Relaxed structures from a DFT study of self-trapped holes (a peroxide at charge +2) in amorphous Ga2O3

They can include metastable forms and reference structures, such as a clean host or a free molecule. Learned potentials proposed many of the starting structures, and made any amorphous part.

A periodic cell (72 Ga and 108 O atoms, charge +1, net moment 1 μB), relaxed in HSE06:
180
Lattice="12.8193 0 0 0 12.8193 0 0 0 12.8193" pbc="T T T"
O 3.792 7.912 0.031
Ga 8.338 9.344 0.13
O 11.745 9.756 0.071
O 2.804 12.716 0.185
O 10.597 2.417 0.337
Ga 11.424 4.051 0.333
O 5.779 0.008 0.521
Ga 6.488 1.721 0.54
Ga 1.382 0.992 0.616
O 8.018 3.768 0.568
O 1.725 9.805 0.608
O 8.382 11.103 0.769
Ga 1.898 4.63 0.883
Ga 4.738 6.495 0.886
O 0.424 7.423 0.862
Ga 3.094 11.073 1.017
Ga 11.351 7.064 1.105
O 10.561 12.482 1.2
O 6.519 5.59 1.368
O 8.673 8.109 1.369
O 1.89 2.767 1.464
O 10.884 5.329 1.576
Ga 0.223 9.148 1.712
Ga 11.063 1.377 1.816
O 3.558 5.421 1.818
O 0.129 0.864 1.982
Ga 7.351 7.114 2.02
O 5.658 7.902 1.957
O 4.643 10.766 2.194
O 6.431 2.267 2.29
Ga 7.179 3.989 2.283
Ga 9.082 12.093 2.283
Ga 5.572 12.398 2.345
O 11.818 3.08 2.5
O 11.483 8.205 2.515
O 0.987 5.001 2.552
O 12.334 10.547 2.731
O 2.232 11.831 2.733
Ga 0.824 3.073 2.948
Ga 0.417 12.085 2.913
O 4.349 0.748 3.127
O 9.665 0.984 3.075
O 1.566 8.345 3.058
Ga 5.364 9.329 3.084
O 7.276 12.216 3.058
O 8.739 4.065 3.32
Ga 10.625 4.231 3.269
Ga 1.375 6.541 3.451
Ga 5.069 2.402 3.64
O 5.786 4.313 3.649
Ga 4.072 5.046 3.574
Ga 10.849 9.534 3.634
O 9.468 10.841 3.608
O 7.722 6.722 3.797
O 6.965 9.486 4.041
O 3.481 3.374 4.137
Ga 3.266 12.284 4.264
O 4.25 8.865 4.447
O 12.539 0.036 4.46
O 2.936 6.206 4.48
Ga 2.38 9.131 4.455
Ga 7.788 11.086 4.484
O 10.429 5.522 4.628
O 1.033 2.688 4.747
Ga 8.544 5.316 4.652
Ga 9.639 1.403 4.849
O 9.87 8.297 4.785
O 10.841 2.815 4.94
Ga 8.048 8.206 4.861
O 4.901 11.731 4.877
O 0.449 6.772 5.095
O 2.012 10.788 5.078
O 5.767 1.951 5.319
O 11.639 10.017 5.345
O 2.554 0.536 5.72
Ga 0.751 0.992 5.652
Ga 2.54 3.314 5.715
Ga 11.639 11.797 5.722
Ga 5.827 0.175 5.782
Ga 11.62 6.331 5.766
O 10.077 12.706 5.929
O 8.362 2.112 5.955
O 7.467 12.15 5.96
O 7.606 4.897 6.116
O 2.512 8.43 6.222
Ga 6.689 3.235 6.298
Ga 1.983 6.62 6.269
Ga 4.4 8.695 6.29
O 8.579 9.873 6.337
O 7.206 7.618 6.435
Ga 10.387 9.172 6.463
Ga 11.53 3.207 6.552
O 12.313 4.843 6.699
O 2.337 4.854 6.84
O 5.259 4.449 6.904
Ga 1.528 10.813 6.851
O 0.216 12.154 6.914
Ga 6.316 6.031 7.036
O 0.047 1.995 7.069
O 10.854 7.428 7.08
O 3.25 2.522 7.24
O 5.515 9.842 7.186
O 4.716 7.152 7.268
Ga 8.904 11.751 7.267
O 5.131 0.202 7.542
Ga 7.258 9.189 7.506
Ga 3.248 0.609 7.566
Ga 8.849 2.064 7.74
O 10.511 10.644 7.777
O 3 11.419 7.778
O 10.332 3.135 7.976
O 1.047 6.877 8.033
O 7.22 2.809 8.076
Ga 3.832 4.125 8.095
O 0.567 9.894 8.177
Ga 5.668 11.416 8.248
Ga 0.485 5.153 8.276
O 9.095 0.394 8.47
O 7.497 10.993 8.494
Ga 0.331 1.306 8.765
Ga 12.024 11.028 8.812
O 6.62 5.743 8.88
Ga 10.791 6.854 8.861
Ga 4.106 7.352 9.018
O 2.075 0.841 9.075
O 2.871 8.707 9.06
O 11.884 0.062 9.229
O 11.693 5.277 9.249
Ga 0.867 8.343 9.231
O 7.583 8.601 9.21
Ga 6.669 3.935 9.374
O 1.442 4.017 9.371
O 3.482 5.638 9.362
Ga 3.149 10.489 9.385
O 4.891 3.388 9.56
O 9.228 6.522 9.68
O 11.784 8.119 9.7
Ga 10.879 3.672 9.773
O 4.888 10.943 9.824
Ga 10.252 0.521 9.928
O 12.546 2.737 9.851
Ga 7.138 7.05 10.102
O 5.278 7.8 10.339
Ga 7.672 10.095 10.33
O 9.841 2.229 10.406
O 12.01 10.541 10.584
O 2.035 11.267 10.594
O 4.286 0.634 10.86
O 7.644 3.819 10.872
Ga 2.434 0.195 10.992
O 7.075 11.771 11.041
Ga 4.45 2.449 11.1
Ga 1.111 3.242 11.127
O 1.194 8.63 11.096
Ga 3.551 5.228 11.164
Ga 11.088 8.961 11.263
O 9.26 9.568 11.305
Ga 9.488 6.116 11.447
O 10.002 12.266 11.371
O 2.97 3.502 11.517
O 1.272 1.485 11.639
O 10.322 4.455 11.572
Ga 5.279 11.99 11.626
O 7.684 6.388 11.764
Ga 4.982 8.923 11.844
Ga 0.785 10.443 11.77
O 6.798 9.225 11.903
Ga 9.024 2.823 12.047
O 5.098 5.589 12.057
O 10.673 7.293 12.222
Ga 8.362 12.332 12.217
Ga 6.765 4.713 12.317
O 2.235 5.892 12.286
O 4.295 10.579 12.317
O 5.582 2.952 12.409
O 0.323 4.137 12.546
O 8.089 1.257 12.582
Ga 1.896 7.741 12.562
Ga 11.34 11.613 12.59
O 0.269 12.077 12.602
